Relaxed structures: amorphous SiO2/HfO2 with an oxide layer of 75% Nd and 25% Nb

Each slab has the added oxide between SiO2 below and HfO2 above. Learned potentials melted, quenched and relaxed it. DFT then relaxed only its middle, for up to 12 steps.

A slab (Hf24Nb2Nd6O110Si24), relaxed in r2SCAN:
166
Lattice="10.5 0 0 0 10.5 0 0 0 29" pbc="T T F"
O 2.104 0.169 5.147
O 1.002 2.716 5.084
O 2.278 7.878 5.106
O 9.487 4.816 5.201
O 1.642 5.239 5.213
O 3.65 2.209 5.349
O 10.461 9.365 5.408
Si 0.465 4.179 5.626
Si 2.14 1.703 5.699
Si 1.547 9.244 5.688
O 6.905 5.936 5.849
O 4.192 6.049 5.791
Si 2.596 6.413 5.811
O 9.032 7.354 5.792
O 7.857 9.764 5.755
O 5.622 3.816 5.948
O 6.033 1.217 6.121
Si 8.516 5.862 6.062
Si 9.152 8.893 6.22
Si 4.952 2.414 6.297
Si 5.515 5.344 6.464
Si 6.982 0.121 6.823
O 0.287 3.91 7.216
O 2.01 1.713 7.335
O 1.738 9.137 7.291
O 2.138 6.531 7.366
O 8.753 5.523 7.626
O 6.092 9.52 7.653
O 8.085 0.843 7.806
O 4.447 2.524 7.847
O 9.304 9.105 7.855
O 5.449 5.414 8.1
O 3.814 0.083 8.215
Si 2.284 7.912 8.188
Si 9.769 4.477 8.316
Si 3.244 1.565 8.377
O 3.886 8.082 8.437
Si 4.805 9.402 8.624
Si 8.979 10.403 8.801
O 10.374 0.563 9.293
O 8.895 3.497 9.283
O 0.195 5.266 9.47
O 1.431 7.817 9.501
Si 5.335 5.232 9.694
O 2.4 1.421 9.783
O 8.048 10.045 10.046
O 5.392 9.466 10.111
O 4.328 4.045 10.162
O 6.809 4.851 10.215
Si 1.034 0.746 10.413
Si 8.125 4.043 10.615
O 4.995 6.571 10.582
Si 6.699 9.954 10.979
Si 0.053 5.517 11.073
Si 1.466 8.17 11.053
O 1.208 9.77 11.171
O 8.947 5.288 11.371
O 6.237 0.934 11.463
O 0.539 1.782 11.547
O 0.372 7.052 11.605
O 7.9 2.897 11.677
O 2.882 7.834 11.728
Si 4.062 3.816 11.781
O 0.814 4.417 11.972
Si 4.1 6.783 11.971
O 2.88 2.788 12.064
O 7.056 8.922 12.107
O 3.554 5.286 12.25
Si 1.308 2.908 12.434
O 5.431 3.266 12.439
Si 6.649 2.152 12.451
Nd 7.304 6.844 12.766
O 4.978 7.323 13.188
O 7.087 1.682 13.884
O 1.088 2.712 13.996
O 8.512 7.644 14.388
O 6.801 5.218 14.54
O 3.793 4.525 14.741
O 2.094 7.035 14.965
Nd 0.199 8.302 15.147
Nd 3.903 8.366 15.206
O 1.87 10.233 15.181
Nb 5.341 4.665 15.595
Nd 1.566 4.787 15.572
Nb 1.323 1.479 15.761
Nd 7.357 0.8 15.9
O 5.134 6.576 16.134
O 9.639 10.15 16.126
O 2.68 2.518 16.155
O 10.442 2.825 16.233
O 10.179 6.303 16.198
O 5.529 9.87 16.151
O 5.715 2.925 16.27
Nd 7.775 6.67 16.278
O 6.469 5.081 17.712
O 1.07 1.012 17.793
O 3.932 4.63 17.809
O 3.736 8.22 17.756
O 1.136 4.744 17.926
O 8.953 8.089 17.871
O 0.952 8.25 17.858
O 3.817 1.044 17.988
O 6.334 1.099 18.016
O 8.955 1.309 17.959
O 9.025 4.727 17.951
O 6.351 8.06 17.99
Hf 10.086 9.943 18.112
Hf 4.882 2.736 18.157
Hf 10.12 3.009 18.236
Hf 4.934 6.486 18.246
Hf 5.017 9.87 18.177
Hf 10.25 6.438 18.284
Hf 2.304 8.218 19.413
Hf 2.34 1.084 19.459
Hf 7.629 1.227 19.531
Hf 2.425 4.644 19.473
Hf 7.561 4.728 19.453
Hf 7.618 8.18 19.532
O 3.421 6.445 19.62
O 8.701 9.937 19.624
O 3.416 2.883 19.651
O 8.717 6.433 19.738
O 3.46 9.849 19.714
O 0.915 2.896 19.847
O 6.13 3.003 19.793
O 8.666 3.001 19.766
O 0.956 6.45 19.923
O 6.142 6.385 19.949
O 6.18 9.873 19.918
O 0.911 9.952 19.88
O 2.05 1.18 21.585
O 7.297 1.176 21.573
O 2.053 4.678 21.592
O 7.3 4.683 21.576
O 2.05 8.173 21.585
O 7.298 8.175 21.58
O 4.77 1.169 21.773
O 10.026 1.179 21.775
O 4.775 4.672 21.782
O 10.027 4.675 21.779
O 4.774 8.169 21.779
O 10.025 8.177 21.773
Hf 0.643 2.927 22.073
Hf 5.886 2.921 22.057
Hf 0.644 6.426 22.07
Hf 5.892 6.422 22.067
Hf 0.641 9.926 22.064
Hf 5.888 9.921 22.062
Hf 3.306 1.168 23.17
Hf 8.553 1.176 23.159
Hf 3.309 4.669 23.175
Hf 8.553 4.675 23.162
Hf 3.306 8.168 23.17
Hf 8.556 8.176 23.162
O 2.014 2.921 23.548
O 7.261 2.928 23.524
O 2.014 6.428 23.547
O 7.263 6.427 23.541
O 2.014 9.925 23.536
O 7.262 9.932 23.531
O 4.458 2.916 23.592
O 9.701 2.924 23.594
O 4.457 6.418 23.597
O 9.703 6.428 23.588
O 4.457 9.918 23.595
O 9.703 9.926 23.587

A slab (Hf24Nb2Nd6O110Si24), relaxed in r2SCAN:
166
Lattice="10.5 0 0 0 10.5 0 0 0 30" pbc="T T F"
O 3.56 4.599 5.411
O 1.228 3.155 5.614
O 5.62 2.829 5.738
O 6.222 5.467 5.666
O 1.014 5.761 5.764
O 0.452 0.403 6.009
O 6.392 0.08 6.122
Si 5.069 4.354 6.058
Si 2.032 4.522 6.063
O 8.871 6.285 6.079
O 6.923 8.059 6.187
O 0.21 8.219 6.269
Si 7.275 6.494 6.42
Si 0.953 1.858 6.575
Si 10.4 6.647 6.566
Si 6.131 1.59 6.69
Si 10.399 9.663 6.942
Si 7.186 9.444 7.001
O 8.786 9.761 7.112
O 2.431 1.623 7.185
O 7.603 1.926 7.249
O 10.278 2.245 7.629
O 4.848 4.446 7.665
O 2.263 4.556 7.675
O 5.017 1.381 7.843
O 8.531 4.134 8.005
O 7.056 6.276 8.012
Si 8.781 2.547 8.137
O 0.083 6.417 8.176
Si 3.51 1.493 8.377
O 0.661 9.747 8.387
O 6.623 9.384 8.537
Si 3.548 4.322 8.634
Si 7.683 5.137 8.943
O 3.064 0.186 9.186
O 3.448 2.837 9.281
O 8.539 2.11 9.663
Si 10.341 6.006 9.708
Si 1.656 10.041 9.694
O 6.514 4.493 9.84
O 3.506 5.389 9.812
O 8.763 5.758 9.959
O 0.619 4.616 10.112
Si 6.428 9.351 10.138
O 0.737 0.594 10.506
O 4.901 9.006 10.498
O 6.835 0.337 10.75
O 7.372 8.129 10.672
O 2.281 8.916 10.724
O 0.238 7.097 10.843
Si 7.786 1.633 11.009
Si 3.63 5.388 11.419
Si 6.418 4.402 11.462
Si 3.698 8.55 11.492
Si 0.815 4.249 11.688
O 7.069 2.919 11.757
O 3.774 6.933 11.776
Si 0.18 1.133 11.934
O 4.856 4.439 11.888
O 8.998 1.115 11.965
O 0.616 2.706 11.986
O 7.033 5.766 12.112
Si 7.35 7.382 12.142
O 2.319 4.745 12.179
Si 10.351 6.852 12.43
O 10.312 5.178 12.585
O 8.886 7.512 12.721
O 6.395 8.336 13.003
O 3.897 9.142 12.982
O 0.595 0.244 13.144
O 0.959 7.295 13.47
Nd 8.335 10.024 14.093
Si 5.119 9.005 14.203
O 5.936 10.399 14.47
Nd 1.584 9.371 14.727
Nd 1.723 5.4 14.864
O 5.273 7.61 15.131
O 10.058 9.377 15.424
O 3.859 9.463 15.408
O 0.404 3.633 15.514
O 7.696 8.459 15.609
O 8.374 1.088 15.714
O 3.48 2.994 15.716
O 2.25 7.246 15.92
O 1.958 0.702 16.418
Nd 4.673 0.864 16.37
O 5.97 3.066 16.519
O 4.993 5.741 16.586
Hf 6.885 7.007 16.56
Hf 1.618 2.668 16.716
Nd 8.489 3.049 16.683
O 8.159 5.388 16.804
Hf 3.945 7.879 16.796
Nb 4.54 4.056 17.098
O 2.466 4.639 17.193
Nd 8.819 9.774 17.235
O 6.54 0.4 17.867
O 5.707 7.964 17.955
O 8.155 7.658 18.081
O 3.5 9.6 18.06
O 0.36 1.89 18.202
O 3.281 2.03 18.221
O 10.448 4.386 18.353
O 0.216 6.962 18.502
O 3.258 7.019 18.545
Hf 1.846 0.29 18.645
O 0.207 9.669 18.557
Hf 8.986 5.823 18.709
O 7.409 2.662 18.755
Hf 1.747 5.707 18.816
O 4.784 4.112 19.062
O 6.991 5.719 19.322
Nb 6.864 0.644 19.635
O 8.087 9.732 19.718
Hf 6.934 7.911 19.808
Hf 3.806 8.449 19.945
Hf 3.482 2.876 20.049
Hf 10.414 2.951 19.967
Hf 0.269 8.309 20.05
O 1.916 4.151 20.064
O 5.543 9.692 20.099
Hf 6.922 3.906 20.158
O 2.047 9.469 20.227
O 8.893 4.36 20.29
O 1.802 1.623 20.415
O 8.883 1.65 20.516
O 5.426 1.932 20.489
O 1.738 6.939 20.541
O 8.93 7.19 20.466
O 5.218 7.094 20.577
O 0.067 2.987 22.142
O 3.573 2.98 22.14
O 7.076 2.984 22.137
O 0.075 8.234 22.14
O 3.589 8.229 22.134
O 7.083 8.233 22.134
O 0.08 0.456 22.332
O 3.578 0.454 22.329
O 7.082 0.457 22.328
O 0.082 5.708 22.343
O 3.582 5.702 22.333
O 7.082 5.705 22.336
Hf 1.829 1.57 22.623
Hf 5.33 1.571 22.618
Hf 8.83 1.576 22.621
Hf 1.834 6.818 22.623
Hf 5.333 6.821 22.62
Hf 8.83 6.824 22.625
Hf 0.077 4.235 23.73
Hf 3.579 4.234 23.726
Hf 7.078 4.234 23.726
Hf 0.081 9.487 23.723
Hf 3.584 9.482 23.718
Hf 7.083 9.485 23.718
O 1.831 0.129 24.149
O 5.331 0.133 24.143
O 8.833 0.136 24.146
O 1.823 2.938 24.096
O 5.329 2.94 24.093
O 8.823 2.942 24.098
O 1.839 8.188 24.09
O 5.337 8.191 24.091
O 8.827 8.193 24.098
O 1.833 5.38 24.155
O 5.328 5.384 24.151
O 8.828 5.385 24.155

A slab (Hf24Nb2Nd6O110Si24), relaxed in r2SCAN:
166
Lattice="10.5 0 0 0 10.5 0 0 0 30" pbc="T T F"
O 8.038 7.598 5.461
O 1.297 8.131 5.546
O 9.515 9.741 5.483
O 1.598 0.231 5.71
O 1.614 5.299 5.663
O 8.597 4.931 5.846
O 6.602 9.758 5.939
O 2.584 2.646 5.96
Si 0.568 9.525 6.044
Si 8.099 9.102 6.09
O 4.185 0.449 6.421
Si 8.619 6.443 6.425
Si 1.216 6.733 6.387
Si 2.69 1.112 6.543
O 0.085 3.268 6.458
Si 1.607 3.85 6.468
O 10.165 6.702 6.826
Si 9.147 3.828 6.922
O 7.977 2.748 7.088
Si 5.559 10.349 7.079
O 2.138 6.81 7.722
O 8.351 9.051 7.702
O 0.426 9.484 7.67
O 6.371 1.012 7.826
O 7.773 6.522 7.797
O 2.039 4.202 7.986
O 2.243 1.185 8.113
O 9.152 0.88 8.288
Si 7.746 1.691 8.283
O 5.19 9.317 8.311
O 9.245 4.48 8.43
Si 9.56 9.828 8.458
Si 2.451 5.575 8.735
Si 8.066 5.465 8.978
O 4.051 5.562 8.98
O 6.657 4.666 9.057
Si 2.049 1.031 9.715
Si 5.457 5.657 9.759
O 5.939 7.24 9.778
Si 5.688 8.845 9.773
O 7.544 1.924 9.892
O 1.538 5.763 10.012
O 9.741 9.454 10.028
O 6.993 9.771 10.207
O 1.783 9.944 10.16
O 3.53 1.282 10.319
O 0.905 1.88 10.443
O 8.642 5.931 10.412
O 4.541 9.29 10.831
Si 7.063 0.752 10.902
Si 0.541 9.401 11.014
O 5.128 5.285 11.3
Si 4.237 0.304 11.391
Si 1.368 6.357 11.476
O 0.681 7.84 11.505
O 5.664 1.051 11.599
Si 9.083 5.355 11.904
O 8.777 3.815 12.134
O 8.107 0.768 12.189
O 0.266 5.422 12.19
O 2.809 6.463 12.154
Nd 10.235 2.141 12.352
O 0.275 10.101 12.471
Si 4.308 5.929 12.552
O 3.461 0.213 12.773
O 8.527 6.465 12.911
O 5.075 7.109 13.286
O 3.98 4.683 13.549
Nd 9.566 8.169 13.695
Si 7.686 0.456 13.767
O 7.482 9.36 14.009
O 6.339 1.236 14.236
O 1.111 2.078 14.255
Nd 2.089 10.291 14.341
O 8.943 0.892 14.665
O 1.175 8.169 14.86
Si 3.923 4.537 15.149
Nd 5.873 8.015 15.107
O 4.526 9.968 15.444
O 4.866 3.305 15.528
O 8.157 7.121 15.533
Nb 5.001 1.345 15.576
O 2.334 4.138 15.601
Si 1.713 2.575 15.677
O 2.989 1.523 15.822
O 4.155 5.975 15.881
Nd 1.933 6.673 16.306
Nd 8.325 0.267 16.883
O 0.722 2.297 16.911
O 6.136 1.518 17.002
O 10.322 5.991 17.078
O 9.836 8.878 17.096
Nb 8.856 7.243 17.197
O 6.959 8.899 17.277
O 7.583 6.647 18.571
O 1.944 7.415 18.57
O 9.778 0.474 18.702
O 4.872 7.326 18.743
O 1.782 0.306 18.839
O 4.596 0.329 18.781
O 9.799 3.836 18.84
O 4.577 3.85 18.767
O 1.823 3.964 18.831
O 7.05 3.795 18.864
O 7.147 0.431 18.983
Hf 0.584 2.182 18.971
Hf 5.791 9.202 19.005
Hf 5.757 2.118 19.112
O 9.957 7.362 19.125
Hf 0.459 9.204 19.125
Hf 0.411 5.492 19.202
Hf 5.763 5.492 19.168
Hf 3.162 0.339 20.308
Hf 3.161 3.844 20.326
Hf 3.188 7.366 20.264
Hf 8.495 0.459 20.436
Hf 8.404 3.799 20.359
Hf 8.425 7.294 20.451
O 4.242 9.077 20.516
O 4.286 2.089 20.551
O 9.595 2.117 20.598
O 4.269 5.612 20.558
O 9.517 9.207 20.583
O 1.771 2.129 20.724
O 9.508 5.523 20.703
O 6.964 8.874 20.653
O 6.996 2.118 20.831
O 6.951 5.628 20.82
O 1.741 5.68 20.77
O 1.714 9.018 20.755
O 2.867 0.338 22.465
O 8.118 0.337 22.469
O 2.865 3.838 22.467
O 8.117 3.837 22.471
O 2.867 7.338 22.463
O 8.119 7.336 22.469
O 0.339 0.337 22.657
O 5.589 0.338 22.661
O 0.337 3.838 22.661
O 5.587 3.835 22.661
O 0.338 7.338 22.66
O 5.591 7.336 22.66
Hf 1.453 2.089 22.948
Hf 1.453 5.589 22.947
Hf 1.454 9.088 22.946
Hf 6.705 2.088 22.953
Hf 6.704 5.586 22.951
Hf 6.705 9.087 22.951
Hf 4.118 7.336 24.048
Hf 4.117 0.336 24.051
Hf 9.37 0.336 24.052
Hf 4.116 3.835 24.051
Hf 9.367 3.837 24.055
Hf 9.368 7.337 24.053
O 2.822 2.089 24.423
O 8.074 2.089 24.428
O 2.821 5.592 24.422
O 8.072 5.589 24.427
O 2.823 9.091 24.421
O 8.073 9.09 24.426
O 0.015 2.086 24.475
O 5.264 2.086 24.478
O 0.015 5.588 24.476
O 5.262 5.585 24.473
O 0.016 9.088 24.474
O 5.264 9.086 24.474

A slab (Hf24Nb2Nd6O110Si24), relaxed in r2SCAN:
166
Lattice="10.5 0 0 0 10.5 0 0 0 30" pbc="T T F"
O 6.117 7.909 5.55
O 3.55 8.438 5.488
O 8.722 7.001 5.721
O 0.806 8.001 5.683
O 2.307 5.9 5.929
O 5.354 0.035 6.147
Si 2.321 7.546 6.11
O 6.654 5.325 6.191
Si 4.986 8.916 6.175
Si 7.18 6.887 6.28
O 6.625 2.439 6.552
Si 10.06 7.42 6.587
O 7.717 10.283 7.016
Si 6.469 0.862 7.072
O 0.992 3.598 7.123
Si 6.401 3.985 7.133
Si 1.484 5.181 7.178
O 0.138 6.085 7.348
O 9.618 8.591 7.639
O 4.889 4.062 7.703
O 2.421 7.739 7.725
O 7.299 7.582 7.766
O 4.834 8.659 7.781
Si 8.091 9.01 8.003
O 7.447 4.266 8.332
O 2.571 5.163 8.404
Si 1.266 2.675 8.458
O 0.709 1.144 8.571
O 2.889 2.609 8.649
Si 3.432 8.661 8.575
O 2.777 10.134 8.568
O 6.251 1.048 8.697
Si 3.678 4.028 8.769
Si 1.689 0.216 9.549
O 7.581 9.411 9.555
O 0.639 3.469 9.735
Si 7.272 4.877 9.89
Si 6.577 0.18 10.004
O 3.637 8.104 10.046
O 0.83 9.442 10.098
O 8.297 6.027 10.227
O 4.126 3.983 10.292
O 5.872 5.746 10.453
O 5.134 10.246 10.593
O 2.601 0.874 10.75
O 7.144 3.551 10.823
O 7.375 1.016 11.124
Si 0.435 3.387 11.326
Si 4.627 5.076 11.354
Si 4.077 0.687 11.508
O 10.261 7.378 11.472
Si 0.762 8.643 11.5
O 10.186 1.926 11.619
O 3.388 6.082 11.564
Nd 7.224 7.555 11.602
Si 3.616 7.678 11.611
O 5.05 2.007 11.757
Si 6.681 2.35 11.798
O 10.051 4.646 11.781
O 1.801 3.347 12.207
O 2.195 8.294 12.185
O 4.991 7.977 12.385
Si 9.967 6.095 12.499
O 0.121 9.746 12.494
Si 10.437 0.829 12.774
O 5.139 4.613 12.788
O 3.767 10.498 12.892
O 8.504 6.334 13.183
O 7.388 9.334 13.204
O 7.058 2.618 13.337
O 1.267 1.195 13.599
O 0.655 6.208 13.608
O 9.227 0.741 13.832
Si 1.703 2.784 13.753
Nd 5.353 9.776 14.304
Hf 5.362 3.432 14.407
O 0.409 3.518 14.42
Si 8.37 9.884 14.404
O 3.113 2.868 14.484
O 9.281 8.65 14.859
O 5.168 1.541 15.043
Nd 1.448 9.243 15.001
Nd 8.583 2.477 15.435
Nb 0.725 5.408 15.405
O 7.51 0.221 15.483
O 6.919 4.186 15.589
Nd 8.105 6.694 15.677
O 3.62 8.566 15.65
O 6.241 7.885 15.839
O 2.148 0.621 16.107
O 0.743 7.192 16.249
O 4.557 3.822 16.251
O 2.035 4.632 16.296
O 9.705 4.873 16.349
Hf 3.666 1.837 16.386
O 10.34 1.839 16.782
O 0.127 9.615 16.846
O 4.815 0.028 17.117
Hf 4.911 8.507 17.126
Hf 5.959 4.141 17.634
O 7.246 5.745 17.843
Nb 0.708 0.619 17.885
O 7.433 2.451 17.992
O 2.301 2.094 18.121
Nd 0.797 3.935 18.228
Hf 0.697 8.008 18.21
O 2.187 9.493 18.215
O 4.853 2.426 18.331
O 6.95 9.431 18.277
Hf 6.175 0.779 18.498
O 1.641 6.159 18.497
O 4.625 5.128 18.756
O 9.354 7.413 18.84
O 4.284 7.856 18.966
O 10.284 1.896 19.242
O 10.238 9.793 19.206
O 9.521 4.445 19.54
Hf 8.11 5.901 19.623
Hf 3.193 6.045 19.69
Hf 8.375 9.212 19.681
Hf 3.397 2.227 19.813
Hf 8.562 2.638 19.785
O 4.711 0.47 19.896
Hf 3.278 9.443 19.856
O 7.536 0.719 20.143
O 2.367 4.077 20.155
O 7.094 4.151 20.239
O 2.148 0.696 20.289
O 7.268 7.634 20.344
O 2.013 7.829 20.309
O 3.236 2.437 21.911
O 8.485 2.434 21.909
O 3.237 5.926 21.91
O 8.485 5.931 21.909
O 3.239 9.426 21.905
O 8.491 9.428 21.909
O 0.706 2.429 22.1
O 5.956 2.431 22.103
O 0.707 5.928 22.1
O 5.957 5.929 22.106
O 0.711 9.429 22.108
O 5.962 9.428 22.098
Hf 1.823 0.681 22.39
Hf 7.074 0.681 22.386
Hf 1.826 4.18 22.392
Hf 7.075 4.18 22.392
Hf 1.826 7.678 22.387
Hf 7.077 7.678 22.391
Hf 4.488 2.429 23.496
Hf 9.737 2.429 23.494
Hf 4.488 5.927 23.497
Hf 9.739 5.928 23.495
Hf 4.491 9.427 23.489
Hf 9.738 9.428 23.497
O 0.382 0.681 23.919
O 3.191 0.682 23.861
O 5.633 0.676 23.911
O 8.439 0.683 23.862
O 0.386 4.177 23.918
O 3.192 4.186 23.87
O 5.636 4.176 23.921
O 8.443 4.186 23.867
O 0.388 7.677 23.917
O 3.195 7.68 23.86
O 5.638 7.681 23.918
O 8.445 7.681 23.866

A slab (Hf24Nb2Nd6O110Si24), relaxed in r2SCAN:
166
Lattice="10.5 0 0 0 10.5 0 0 0 29" pbc="T T F"
O 10.174 3.996 5.017
O 0.719 6.55 5.084
O 10.313 9.225 5.177
O 7.575 3.194 5.318
O 9.475 1.37 5.408
O 2.319 4.42 5.395
O 6.128 1.006 5.494
Si 0.816 5 5.649
Si 9.132 2.937 5.725
O 4.923 3.544 5.669
Si 0.765 8.012 5.788
O 2.261 8.677 5.848
O 4.152 6.164 5.937
Si 6.217 2.586 5.996
Si 10.264 0.127 6.061
O 5.412 8.695 6.071
O 3.888 0.28 6.248
Si 3.755 4.588 6.168
O 1.303 0.606 6.277
Si 5.433 10.312 6.389
Si 2.505 10.096 6.65
Si 4.936 7.294 6.814
O 0.504 5.069 7.247
O 9.269 3.171 7.329
O 6.242 6.45 7.261
O 0.287 7.834 7.332
O 9.679 10.195 7.524
O 6.409 2.52 7.621
O 3.454 4.271 7.732
O 8.171 8.088 7.682
O 6.099 10.469 7.872
Si 9.75 4.507 8.114
O 4.032 7.667 8.118
Si 9.619 8.668 8.082
O 8.523 5.543 8.24
O 2.544 9.824 8.242
Si 7.463 6.754 8.254
Si 6.594 1.3 8.682
Si 3.363 8.744 9.115
Si 3.19 4.191 9.317
O 8.036 1.09 9.354
O 2.109 2.954 9.395
O 10.169 4.13 9.616
O 9.857 8.723 9.652
O 2.292 5.472 9.83
O 6.989 6.96 9.757
O 5.579 1.389 10.035
O 4.486 9.467 10.013
O 2.277 8.065 10.076
O 10.467 1.6 10.212
Si 0.736 3.059 10.216
O 4.517 4.072 10.182
Si 8.93 1.163 10.723
Si 1.717 6.682 10.685
Si 4.58 0.317 10.903
O 0.12 6.784 10.948
O 3.157 0.906 11.293
Si 9.806 8.458 11.26
Si 7.235 6.817 11.355
O 9.375 10.273 11.495
Nd 6.094 3.467 11.618
O 8.277 2.292 11.688
O 7.633 5.262 11.725
O 0.95 3.39 11.759
O 8.438 7.81 11.829
O 5.859 7.267 12.011
O 2.302 6.679 12.245
Nd 1.124 0.735 12.283
O 5.381 10.446 12.296
O 0.507 8.719 12.47
Nd 9.726 4.585 12.757
O 4.801 4.546 13.338
Si 1.208 7.426 13.311
Nd 4.432 6.865 13.505
O 5.513 2.164 13.791
O 0.177 6.342 13.824
O 0.038 2.245 13.918
Nb 5.572 0.136 14.209
O 2.296 0.36 14.267
O 2.314 8.031 14.336
Si 4.662 3.395 14.465
O 7.3 0.128 14.611
O 8.089 4.288 14.706
O 4.746 8.9 14.832
O 3.186 3.065 14.934
O 6.301 6.461 15.037
Hf 1.5 2.001 15.345
Nd 8.606 1.964 15.303
Si 6.947 5.071 15.524
O 5.626 3.991 15.731
Hf 2.808 9.564 15.697
O 4.736 0.66 15.89
O 10.278 0.714 15.972
O 0.669 3.567 16.261
O 1.206 8.411 16.625
O 2.057 0.645 16.908
Nd 5.782 7.666 17.015
O 7.225 5.303 17.149
O 3.928 9.179 17.527
O 6.667 2.235 17.604
O 6.684 9.682 17.588
O 9.239 2.372 17.725
O 4.481 5.778 17.726
O 4.155 2.524 17.806
O 9.357 9.229 17.781
Hf 0.12 0.559 17.907
Hf 5.327 0.675 17.856
O 9.932 5.987 17.888
Hf 5.563 4.018 17.951
Hf 0.179 3.932 18.077
Nb 0.219 7.845 18.052
O 1.042 2.125 18.87
O 1.957 4.415 18.881
O 1.839 7.271 18.995
O 7.071 7.47 18.99
O 1.063 9.588 19.001
Hf 8.256 5.863 19.23
Hf 7.955 2.276 19.307
Hf 2.907 2.531 19.316
Hf 3.269 5.896 19.307
Hf 2.965 9.172 19.303
Hf 7.911 9.395 19.252
O 6.951 4.164 19.418
O 3.897 0.571 19.581
O 6.721 0.634 19.597
O 9.305 0.59 19.692
O 4.303 4.101 19.802
O 9.449 4.099 19.776
O 9.479 7.611 19.81
O 4.244 7.651 19.833
O 3.018 2.365 21.423
O 8.269 2.367 21.427
O 3.009 5.851 21.426
O 8.259 5.851 21.427
O 3.016 9.355 21.424
O 8.268 9.355 21.425
O 0.292 2.357 21.617
O 5.543 2.36 21.62
O 0.286 5.853 21.622
O 5.535 5.859 21.627
O 0.293 9.351 21.614
O 5.538 9.356 21.621
Hf 4.428 0.609 21.909
Hf 9.679 0.604 21.907
Hf 4.422 4.107 21.912
Hf 9.669 4.104 21.913
Hf 4.422 7.606 21.913
Hf 9.674 7.602 21.91
Hf 1.76 2.356 23.005
Hf 7.011 2.359 23.01
Hf 1.755 5.851 23.009
Hf 7.006 5.856 23.013
Hf 1.759 9.352 23.005
Hf 7.009 9.356 23.007
O 0.611 0.602 23.432
O 3.05 0.608 23.374
O 5.862 0.608 23.435
O 8.302 0.608 23.374
O 0.605 4.103 23.439
O 3.046 4.105 23.383
O 5.855 4.107 23.442
O 8.296 4.107 23.388
O 0.607 7.605 23.438
O 3.047 7.604 23.38
O 5.857 7.611 23.443
O 8.299 7.604 23.378
